Relaxed structures from a DFT study of gaseous HfHCl2; name: dichlorohydridohafnium

They can include metastable forms and fragments. An ion may have rearranged or come apart. Learned potentials proposed many of the starting structures.

The neutral form of HfHCl2 (2 Cl, 1 H and 1 Hf atoms, doublet), relaxed in ωB97X-D3(BJ):
4
pbc="F F F"
Hf 0.025 -0.034 -0.041
H 0.796 -1.143 -1.339
Cl 0.203 2.267 -0.374
Cl -1.024 -1.09 1.754

The cation of HfHCl2 (2 Cl, 1 H and 1 Hf atoms, charge +1, singlet), relaxed in ωB97X-D3(BJ):
4
pbc="F F F"
Hf 0.566 -0.051 0.257
H 0.533 -0.981 -1.277
Cl 0.006 2.017 -0.404
Cl -1.105 -0.984 1.423

The anion of HfHCl2 (2 Cl, 1 H and 1 Hf atoms, charge -1, singlet), relaxed in ωB97X-D3(BJ):
4
pbc="F F F"
Hf 0.003 -0.001 -0.003
H 0.8 -1.157 -1.346
Cl 0.253 2.341 -0.441
Cl -1.056 -1.184 1.79
